Relaxed surfaces of RbO4Sc15 (P-6m2)

Miller indices refer to the conventional cell with roughly a = 3.3 Å, c = 43.5 Å. A slab's termination, or an adsorbate's site, needn't be the most stable one. Unless it was free, the lattice is the bulk crystal's, which may come from another functional.

A (0001) slab (8 O, 2 Rb and 30 Sc atoms, net moment 16.1 μB), relaxed in r2SCAN with the first 30 atoms held:
40
Lattice="3.2507 0 0 0 5.6304 0 0 0 59.4472" pbc="T T F"
O 0 0 12.296
O 1.625 2.815 12.296
Sc 0 1.877 13.725
Sc 1.625 4.692 13.725
Sc 1.625 0.938 16.322
Sc 0 3.754 16.322
Sc 0 1.877 19.023
Sc 1.625 4.692 19.023
Sc 1.625 0.938 21.69
Sc 0 3.754 21.69
Sc 0 1.877 24.363
Sc 1.625 4.692 24.363
Sc 1.625 0.938 27.042
Sc 0 3.754 27.042
Sc 0 1.877 29.724
Sc 1.625 4.692 29.724
Sc 1.625 0.938 32.405
Sc 0 3.754 32.405
Sc 0 1.877 35.084
Sc 1.625 4.692 35.084
Sc 1.625 0.938 37.757
Sc 0 3.754 37.757
Sc 0 1.877 40.425
Sc 1.625 4.692 40.425
Sc 1.625 0.938 43.126
Sc 0 3.754 43.126
Sc 0 1.877 45.722
Sc 1.625 4.692 45.722
O 0 0 47.151
O 1.625 2.815 47.151
Rb 0 0.107 7.929
O 1.625 4.724 10.086
O 0 1.848 10.155
Sc 0 3.735 10.992
Sc 1.625 0.948 11.103
Sc 0 3.763 48.345
Sc 1.625 0.92 48.455
O 1.625 4.663 49.292
O 0 1.909 49.361
Rb 1.625 2.922 51.518

A (10-10) slab (16 O, 4 Rb and 60 Sc atoms, net moment 24.6 μB), relaxed in r2SCAN with the first 31 atoms held:
80
Lattice="3.2507 0 0 0 43.5472 0 0 0 29.0376" pbc="T T F"
Sc 1.625 3.177 12.642
Sc 1.625 8.372 12.642
Sc 1.625 13.74 12.642
Sc 1.625 19.092 12.642
Sc 1.625 24.455 12.642
Sc 1.625 29.807 12.642
Sc 1.625 35.176 12.642
Sc 1.625 40.37 12.642
Rb 0 0 13.58
O 0 4.346 13.58
O 0 39.201 13.58
O 1.625 2.122 14.519
Sc 1.625 5.775 14.519
Sc 1.625 11.073 14.519
Sc 1.625 16.413 14.519
Sc 1.625 21.774 14.519
Sc 1.625 27.134 14.519
Sc 1.625 32.475 14.519
Sc 1.625 37.772 14.519
O 1.625 41.425 14.519
Sc 0 3.177 15.457
Sc 0 8.372 15.457
Sc 0 13.74 15.457
Sc 0 19.092 15.457
Sc 0 24.455 15.457
Sc 0 29.807 15.457
Sc 0 35.176 15.457
Sc 0 40.37 15.457
Rb 1.625 0 16.396
O 1.625 4.346 16.396
O 1.625 39.201 16.396
Rb 0 0 7.476
O 1.625 2.126 9.056
O 1.625 41.421 9.056
Sc 0 3.025 9.902
Sc 0 40.522 9.902
Rb 1.625 0 10.708
O 1.625 4.334 10.823
O 1.625 39.214 10.823
O 0 2.104 11.71
Sc 0 11.062 11.74
Sc 0 16.397 11.75
Sc 0 27.151 11.75
Sc 0 32.485 11.74
O 0 41.443 11.71
Sc 0 5.725 11.756
Sc 0 21.774 11.751
Sc 0 37.822 11.756
O 0 2.179 17.339
Sc 0 5.828 17.315
Sc 0 37.719 17.315
O 0 41.368 17.339
Sc 0 11.068 17.373
Sc 0 16.428 17.371
Sc 0 21.774 17.366
Sc 0 27.119 17.371
Sc 0 32.479 17.373
Sc 1.625 3.286 18.128
Sc 1.625 40.261 18.128
Sc 1.625 8.373 18.341
Sc 1.625 13.744 18.344
Sc 1.625 29.803 18.344
Sc 1.625 35.174 18.341
Sc 1.625 19.109 18.358
Sc 1.625 24.439 18.358
O 0 4.379 19.137
O 0 39.168 19.137
Sc 1.625 5.71 19.962
Sc 1.625 37.837 19.962
Sc 1.625 16.436 20.15
Sc 1.625 27.111 20.15
Sc 1.625 11.098 20.168
Sc 1.625 21.774 20.152
Sc 1.625 32.45 20.168
Sc 0 8.3 21.052
Sc 0 13.78 21.094
Sc 0 19.087 21.117
Sc 0 24.46 21.117
Sc 0 29.767 21.094
Sc 0 35.247 21.052

A (10-12) slab (16 O, 4 Rb and 60 Sc atoms, net moment 26.8 μB), relaxed in r2SCAN with the first 35 atoms held:
80
Lattice="3.2507 0 0 0 43.9097 0 0 0 29.4449" pbc="T T F"
Rb 0 43.188 12.331
Sc 0 29.32 12.431
Sc 1.625 7.701 12.474
Sc 1.625 37.34 12.521
Sc 0 15.796 12.574
O 0 3.588 12.888
O 1.625 40.963 12.99
Sc 0 34.645 13.119
Sc 1.625 13.025 13.162
Sc 0 21.113 13.262
O 1.625 1.262 13.534
Sc 1.625 18.333 13.849
Sc 0 39.796 13.785
Sc 0 26.429 13.949
Sc 1.625 4.885 14.002
Sc 1.625 23.652 14.536
Sc 0 2.188 14.6
Sc 0 31.725 14.634
O 1.625 38.516 14.566
Sc 1.625 10.139 14.682
Rb 1.625 42.827 15.123
Sc 1.625 28.959 15.223
Sc 0 7.34 15.266
Sc 0 36.979 15.313
Sc 1.625 15.436 15.366
O 1.625 3.227 15.68
O 0 40.602 15.782
Sc 1.625 34.284 15.911
Sc 0 12.664 15.954
Sc 1.625 20.752 16.054
O 0 0.901 16.326
Sc 0 17.972 16.641
Sc 1.625 39.435 16.577
Sc 1.625 26.068 16.741
Sc 0 4.524 16.794
O 1.625 1.678 8.314
Sc 1.625 5.446 8.676
Rb 1.625 42.986 8.72
Sc 0 2.515 9.012
Sc 1.625 10.91 9.105
Sc 0 8.042 9.712
Sc 1.625 16.145 9.829
O 1.625 3.954 10.21
O 0 41.21 10.3
Sc 0 13.39 10.411
Sc 1.625 21.438 10.52
O 0 1.582 10.875
Sc 0 18.687 11.095
Sc 1.625 40.241 11.104
Sc 1.625 26.78 11.203
Sc 0 5.219 11.266
Sc 1.625 2.47 11.819
Sc 0 10.508 11.826
Sc 0 23.995 11.785
O 0 38.855 11.831
Sc 1.625 32.088 11.878
O 0 38.086 17.282
Sc 1.625 1.874 17.364
Sc 0 9.859 17.429
Sc 0 23.271 17.393
Sc 1.625 31.324 17.453
O 0 2.965 18.013
Sc 1.625 7.176 18.013
Sc 1.625 36.483 18.047
Sc 0 15.107 18.109
Sc 0 28.558 18.084
O 1.625 40.062 18.586
Sc 1.625 12.391 18.705
Sc 0 20.385 18.812
Sc 0 33.83 18.761
Rb 0 42.288 19.114
Sc 0 38.844 19.216
Sc 1.625 17.606 19.387
Sc 0 25.661 19.504
O 1.625 37.627 20.039
Sc 1.625 22.913 20.128
Sc 0 30.918 20.22
Sc 0 36.237 20.701
Sc 1.625 28.149 20.808
Sc 1.625 33.541 21.46

A (10-13) slab (16 O, 4 Rb and 60 Sc atoms, net moment 29.6 μB), relaxed in r2SCAN with the first 43 atoms held:
80
Lattice="3.2507 0 0 1.6254 44.3586 0 0 0 30.3834" pbc="T T F"
Sc 3.251 10.155 12.418
Sc 1.625 34.711 12.401
Sc 1.625 26.459 12.712
O 3.251 41.025 12.669
Sc 1.625 7.325 12.825
O 3.251 3.195 12.98
Sc 3.251 23.651 13.123
Sc 3.251 15.398 13.435
Sc 1.625 39.811 13.39
O 1.625 0.833 13.477
Sc 1.625 31.702 13.729
Sc 1.625 12.596 13.847
Sc 3.251 28.904 14.142
O 3.251 38.484 14.088
Sc 1.625 4.419 14.173
Sc 3.251 20.661 14.455
Sc 3.251 1.689 14.599
Sc 1.625 36.903 14.738
Sc 1.625 17.849 14.866
Rb 3.251 42.751 14.916
Sc 1.625 9.619 15.182
Sc 3.251 34.175 15.164
O 1.625 40.489 15.433
Sc 3.251 25.923 15.476
Sc 3.251 6.789 15.589
O 1.625 2.659 15.743
Sc 1.625 23.115 15.887
O 3.251 0.297 16.241
Sc 1.625 14.862 16.198
Sc 3.251 39.275 16.153
Sc 3.251 31.166 16.493
Sc 3.251 12.06 16.611
Sc 3.251 3.883 16.937
Sc 1.625 28.368 16.906
O 1.625 37.948 16.852
Sc 1.625 20.125 17.219
Sc 1.625 1.153 17.363
Sc 3.251 36.367 17.501
Sc 3.251 17.313 17.63
Rb 1.625 42.215 17.68
Sc 3.251 9.083 17.945
Sc 1.625 33.639 17.928
O 3.251 39.953 18.197
Rb 3.251 43.091 8.199
O 1.625 1.424 8.327
Sc 1.625 5.266 8.867
Sc 3.251 2.263 9.025
Sc 1.625 10.7 9.705
O 1.625 41.362 9.964
Sc 3.251 7.817 10.085
O 1.625 3.729 10.308
Sc 1.625 15.907 10.721
Sc 3.251 40.385 10.733
O 3.251 1.375 10.868
Sc 3.251 13.127 11.127
Sc 3.251 4.921 11.444
O 1.625 38.962 11.423
Sc 1.625 21.195 11.737
Sc 1.625 2.181 11.853
Rb 1.625 43.345 11.928
Sc 3.251 18.376 12.143
Sc 3.251 37.41 12.065
O 3.251 2.224 18.047
Sc 1.625 6.403 18.336
Sc 1.625 25.387 18.266
Sc 3.251 22.551 18.707
Sc 1.625 38.696 18.762
Sc 3.251 14.349 18.916
Sc 1.625 11.585 19.33
Sc 1.625 30.676 19.32
O 3.251 37.425 19.551
Sc 3.251 27.827 19.714
Sc 3.251 19.583 19.952
Sc 1.625 35.955 20.09
Sc 1.625 16.77 20.346
Sc 3.251 33.139 20.681
Sc 3.251 24.822 20.972
Sc 1.625 22.034 21.412
Sc 3.251 29.974 22.01
Sc 1.625 27.247 22.391

A (10-11) slab (16 O, 4 Rb and 60 Sc atoms, net moment 25.4 μB), relaxed in r2SCAN with the first 31 atoms held:
80
Lattice="3.2507 0 0 1.6254 43.6381 0 0 0 27.6707" pbc="T T F"
Sc 3.251 2.686 12.038
Sc 1.625 15.955 11.955
Sc 1.625 21.304 12.301
Sc 3.251 7.87 12.373
O 3.251 38.756 12.489
Sc 1.625 26.654 12.647
Sc 3.251 13.227 12.719
Rb 3.251 43.093 12.769
O 1.625 3.792 13.05
Sc 1.625 31.983 12.991
Sc 3.251 18.568 13.064
Sc 1.625 37.27 13.333
Sc 3.251 23.92 13.41
O 1.625 40.915 13.569
O 3.251 1.512 13.843
Sc 3.251 29.261 13.756
Sc 3.251 5.157 14.078
Sc 3.251 34.618 14.102
Sc 3.251 10.444 14.42
Sc 3.251 39.802 14.437
Sc 1.625 2.504 14.847
Sc 3.251 15.774 14.764
Sc 3.251 21.123 15.11
Sc 1.625 7.688 15.182
O 1.625 38.574 15.298
Sc 1.625 13.046 15.528
Sc 3.251 26.472 15.456
Rb 1.625 42.912 15.578
Sc 3.251 31.802 15.801
O 3.251 3.611 15.859
Sc 1.625 18.386 15.874
O 1.625 40.91 8.158
O 3.251 2.333 8.387
Sc 3.251 5.618 8.649
Sc 3.251 10.827 8.813
Sc 3.251 40.156 8.923
Rb 1.622 43.406 9.137
Sc 3.251 16.196 9.198
Sc 1.625 2.94 9.271
Sc 3.251 21.471 9.537
Sc 1.625 8.126 9.633
Sc 1.625 13.458 9.941
Sc 3.251 26.843 9.887
O 1.625 38.773 9.92
Sc 3.251 32.132 10.226
Sc 1.625 18.768 10.307
O 3.251 4.159 10.481
Sc 1.625 24.096 10.645
Sc 3.251 37.435 10.676
O 3.251 41.07 10.776
O 1.625 1.762 11.046
Sc 1.625 29.441 10.995
Sc 1.625 5.384 11.299
Sc 1.625 34.738 11.371
Sc 1.625 10.659 11.558
Sc 1.625 40.049 11.659
Sc 3.251 37.048 16.099
Sc 1.625 23.735 16.281
O 3.251 40.658 16.324
O 1.625 1.338 16.504
Sc 1.625 29.092 16.622
Sc 1.625 4.946 16.889
Sc 1.625 34.45 16.973
Sc 1.625 39.603 17.141
Sc 1.625 10.328 17.18
Sc 1.625 15.618 17.522
Sc 3.251 2.306 17.583
Sc 3.251 7.67 17.933
Sc 1.625 20.925 17.887
O 3.251 38.313 17.94
O 1.625 3.415 18.175
Sc 3.251 12.938 18.288
Sc 1.625 26.335 18.258
Sc 3.251 18.192 18.634
Sc 1.625 31.672 18.585
Sc 1.625 36.992 18.755
Sc 3.251 23.547 19.007
Sc 3.251 28.974 19.363
Sc 3.251 34.323 19.694
Rb 3.25 42.458 20.358
